Relaxed surfaces of Ni3SeTe (R3)

Miller indices refer to the conventional cell with roughly a = 6.1 Å, c = 7.5 Å. A slab's termination, or an adsorbate's site, needn't be the most stable one. Unless it was free, the lattice is the bulk crystal's, which may come from another functional.

A (01-12) slab (30 Ni, 10 Se and 10 Te atoms), relaxed in r2SCAN+rVV10 with the first 24 atoms held:
50
Lattice="7.4974 0 0 2.5619 7.0461 0 0 0 29.316" pbc="T T F"
Se 5.527 2.813 11.602
Se 3.06 6.336 11.602
Te 1.844 2.719 11.768
Te 6.874 6.242 11.768
Ni 6.198 0.677 12.35
Ni 3.73 4.2 12.35
Ni 7.305 2.879 13.152
Ni 4.838 6.402 13.152
Ni 4.857 2.343 13.816
Ni 2.389 5.866 13.816
Se 2.965 1.118 14.613
Se 7.995 4.641 14.613
Te 6.779 1.025 14.779
Te 4.312 4.548 14.779
Ni 1.168 2.506 15.361
Ni 6.198 6.029 15.361
Ni 4.743 1.185 16.164
Ni 2.276 4.708 16.164
Ni 2.295 0.649 16.827
Ni 7.325 4.172 16.827
Se 5.433 2.947 17.624
Se 2.965 6.47 17.624
Te 1.75 2.854 17.791
Te 6.779 6.377 17.791
Te 6.629 0.917 8.205
Te 4.235 4.355 8.24
Se 8.049 4.371 8.539
Se 2.906 0.876 8.61
Ni 6.142 3.122 9.117
Ni 3.588 6.58 9.117
Ni 1.08 2.203 9.327
Ni 6.118 5.743 9.281
Ni 8.596 6.224 9.842
Ni 2.509 4.357 10.025
Ni 4.736 1.172 10.076
Ni 2.393 0.509 10.887
Ni 7.469 4.061 10.862
Ni 6.144 0.851 18.427
Ni 3.635 4.326 18.384
Ni 4.808 6.367 19.215
Ni 7.104 3.184 19.282
Ni 0.936 1.207 19.546
Ni 4.61 2.447 19.898
Ni 2.227 6.036 19.984
Ni 7.225 6.909 20.241
Ni 2.161 3.377 20.273
Se 2.841 1.137 20.864
Te 4.182 4.689 20.927
Se 7.908 4.767 20.853
Te 6.524 1.316 21.061

A (10-11) slab (12 Ni, 4 Se and 4 Te atoms), relaxed in r2SCAN+rVV10 with the first 10 atoms held:
20
Lattice="4.3013 0 0 -0.0821 4.3005 0 0 0 29.4277" pbc="T T F"
Se 0.949 0.968 11.43
Ni 1.915 3.12 11.49
Ni 3.083 1.009 12.437
Ni 0.95 1.933 13.583
Te 3.132 3.193 13.698
Se 0.867 0.884 15.729
Ni 1.833 3.037 15.79
Ni 3.001 0.925 16.737
Ni 0.867 1.85 17.883
Te 3.05 3.109 17.998
Se 1.026 1.18 7.06
Ni 1.843 3.345 7.365
Ni 3.156 1.151 8.11
Ni 1.027 1.997 9.304
Te 3.227 3.311 9.399
Se 0.744 0.775 20.001
Ni 1.76 2.962 20.081
Ni 2.848 0.835 21.082
Ni 0.639 1.87 21.996
Te 2.8 3.009 22.442

A (3-1-21) slab (18 Ni, 6 Se and 6 Te atoms), relaxed in r2SCAN+rVV10 with the first 12 atoms held:
30
Lattice="4.3013 0 0 0.2464 9.5412 0 0 0 25.3723" pbc="T T F"
Te 3.461 7.087 10.49
Ni 3.248 3.468 11.006
Ni 1.114 2.034 11.343
Se 1.114 4.393 11.406
Ni 2.243 9.109 11.382
Te 3.296 1.385 12.428
Ni 3.33 7.307 12.944
Ni 2.079 3.406 13.32
Ni 1.196 5.873 13.281
Se 1.196 8.233 13.344
Te 3.378 5.224 14.366
Ni 3.165 1.605 14.882
Se 0.698 7.374 7.104
Ni 2.882 6.576 7.726
Te 2.996 3.783 7.797
Ni 0.709 5.212 7.755
Ni 0.818 3.19 9.148
Ni 3.484 9.119 9.079
Ni 1.29 7.791 9.325
Se 1.079 0.692 9.397
Ni 2.16 5.26 9.626
Se 0.993 2.527 15.221
Ni 1.025 0.156 15.277
Ni 2.158 7.241 15.302
Te 3.428 9.135 16.479
Ni 3.274 5.412 16.84
Ni 2.049 1.689 17.055
Ni 1.102 3.99 17.142
Se 1.158 6.292 17.22
Te 3.266 3.375 18.324

A (21-31) slab (18 Ni, 6 Se and 6 Te atoms), relaxed in r2SCAN+rVV10 with the first 12 atoms held:
30
Lattice="4.3013 0 0 -0.2464 9.5412 0 0 0 25.4375" pbc="T T F"
Ni 0.867 8.956 10.555
Se 0.949 3.285 11.006
Ni 3.083 3.775 11.887
Ni 1.997 1.395 12.028
Te 3.132 6.293 12.029
Ni 0.95 5.117 12.493
Se 0.785 8.987 12.944
Ni 2.919 9.477 13.825
Te 3.214 2.454 13.967
Ni 1.833 7.097 13.966
Ni 1.032 1.278 14.431
Se 0.867 5.148 14.882
Se 1.036 1.384 7.177
Ni 3.163 1.897 8.025
Te 3.14 4.395 7.998
Ni 1.767 9.193 8.274
Ni 0.999 3.238 8.596
Se 0.881 7.196 8.986
Ni 2.996 7.61 9.909
Ni 1.939 5.213 10.034
Te 3.318 0.586 10.124
Ni 1.768 3.223 15.75
Ni 2.987 5.626 15.909
Te 2.906 8.28 16.049
Ni 0.764 6.916 16.432
Ni 1.028 0.021 16.485
Ni 3.889 3.158 17.176
Se 1.58 1.96 17.642
Ni 1.756 4.398 17.783
Te 3.929 5.448 18.307

A (4-1-32) slab (24 Ni, 8 Se and 8 Te atoms), relaxed in r2SCAN+rVV10 with the first 16 atoms held:
40
Lattice="4.3013 0 0 0.3285 13.5199 0 0 0 25.5399" pbc="T T F"
Ni 1.997 0.749 10.796
Ni 3.33 8.633 11.233
Se 1.196 9.606 11.496
Te 3.296 2.698 11.571
Ni 1.196 7.262 11.772
Ni 2.079 4.826 12.164
Ni 3.412 12.71 12.601
Se 0.949 0.163 12.864
Te 3.378 6.775 12.939
Ni 1.278 11.339 13.14
Ni 2.161 8.903 13.532
Ni 3.165 3.267 13.969
Se 1.032 4.241 14.231
Te 3.461 10.852 14.307
Ni 1.032 1.897 14.508
Ni 2.243 12.981 14.899
Se 4.56 12.119 6.887
Ni 2.431 11.177 7.379
Te 3.076 8.451 8.072
Ni 3.275 0.311 8.397
Ni 0.273 10.397 8.391
Se 1.178 1.48 8.716
Ni 1.4 12.646 9.025
Ni 0.902 8.173 9.442
Ni 2.321 10.237 9.613
Se 1.195 5.636 10.004
Ni 3.357 4.67 10.062
Te 3.599 12.177 10.256
Ni 1.144 3.226 10.372
Ni 3.256 7.273 15.319
Se 1.085 8.276 15.536
Te 3.184 1.495 15.797
Ni 1.114 5.958 15.945
Ni 2.083 3.664 16.162
Ni 3.368 11.389 16.723
Se 1.254 12.308 16.955
Te 3.292 5.526 17.239
Ni 1.204 10.014 17.22
Ni 2.179 7.721 17.463
Te 3.365 9.588 18.484

A (31-42) slab (24 Ni, 8 Se and 8 Te atoms), relaxed in r2SCAN+rVV10 with the first 16 atoms held:
40
Lattice="4.3013 0 0 -0.3285 13.5199 0 0 0 25.5685" pbc="T T F"
Ni 3.001 7.062 10.807
Se 0.949 2.626 11.233
Te 3.05 9.534 11.309
Ni 0.867 8.304 11.6
Ni 1.997 0.609 11.973
Ni 3.083 2.985 12.175
Se 0.703 12.069 12.601
Te 3.132 5.457 12.676
Ni 0.95 4.226 12.968
Ni 1.751 10.051 13.341
Ni 2.837 12.428 13.543
Te 3.214 1.379 14.044
Se 0.785 7.991 13.969
Ni 1.032 0.149 14.335
Ni 1.833 5.974 14.709
Ni 2.919 8.35 14.911
Se 1.032 1.263 7.193
Ni 1.662 12.908 8.043
Ni 3.159 1.648 8.104
Te 3.141 4.133 8.421
Se 0.787 10.796 8.398
Ni 1.001 2.909 8.848
Ni 1.715 8.885 9.344
Ni 2.921 11.12 9.402
Se 0.89 6.784 9.818
Te 3.326 0.039 9.991
Ni 0.794 12.289 10.279
Ni 1.949 4.674 10.555
Se 0.774 3.948 15.253
Ni 0.659 9.729 15.491
Te 2.827 10.951 15.623
Ni 1.7 1.931 15.866
Ni 0.697 12.188 16.202
Ni 2.928 4.217 16.358
Te 2.882 6.752 16.876
Ni 0.724 5.361 17.093
Ni 3.801 1.683 17.284
Se 1.507 0.452 17.615
Ni 1.653 2.842 18.042
Te 3.83 3.753 18.767

A (10-10) slab (18 Ni, 6 Se and 6 Te atoms), relaxed in r2SCAN+rVV10 with the first 10 atoms held:
30
Lattice="6.1408 0 0 0 7.3065 0 0 0 24.0801" pbc="T T F"
Ni 0.676 1.225 10.675
Ni 1.576 3.66 11.031
Te 3.07 1.63 11.113
Se 3.07 5.485 11.113
Ni 0.818 6.096 11.632
Ni 3.747 3.66 12.448
Ni 4.646 6.096 12.803
Se 0 0.614 12.885
Te 0 4.065 12.885
Ni 3.889 1.225 13.405
Se 3.443 1.091 7.179
Te 3.268 4.657 7.193
Ni 2.008 6.816 7.735
Ni 1.923 1.987 8.598
Ni 1.472 4.582 8.761
Ni 3.89 6.159 9.05
Ni 4.601 1.258 9.165
Te 0.119 6.62 9.236
Se 6.067 3.041 9.383
Ni 3.74 3.656 9.642
Ni 0.648 6.047 14.333
Ni 1.51 1.191 14.645
Se 3.02 3.104 14.625
Te 3.069 6.551 14.732
Ni 0.828 3.52 15.141
Ni 3.819 1.384 15.81
Ni 4.759 3.749 16.07
Ni 5.077 6.594 16.072
Te 6.079 1.547 16.641
Se 0.363 5.069 16.748

A (11-23) slab (18 Ni, 6 Se and 6 Te atoms), relaxed in r2SCAN+rVV10 with the first 10 atoms held:
30
Lattice="4.3013 0 0 0.0821 9.6909 0 0 0 24.9709" pbc="T T F"
Ni 0.95 5.887 10.946
Se 0.867 3.499 11.005
Ni 1.915 8.292 11.035
Ni 3.001 2.624 11.505
Te 3.132 6.366 12.117
Ni 0.867 2.033 12.854
Ni 1.833 4.438 12.943
Se 0.867 9.336 12.913
Ni 3.001 8.461 13.413
Te 3.05 2.512 14.025
Se 0.818 0.818 6.795
Te 3.022 4.551 7.563
Ni 2.937 0.775 7.676
Ni 0.131 2.606 8.018
Ni 0.888 4.869 8.766
Ni 0.877 0.068 8.98
Se 0.95 7.321 9.083
Ni 2.181 2.738 9.168
Ni 3.082 6.32 9.491
Te 3.064 0.562 10.151
Se 0.803 5.488 14.794
Ni 0.875 7.884 14.759
Ni 1.573 0.649 14.892
Ni 2.991 4.591 15.331
Te 3.12 8.523 15.976
Ni 3.541 1.326 16.236
Ni 1.892 6.501 16.529
Ni 0.938 4.114 16.739
Se 1.308 1.814 17.037
Te 3.068 4.857 17.863
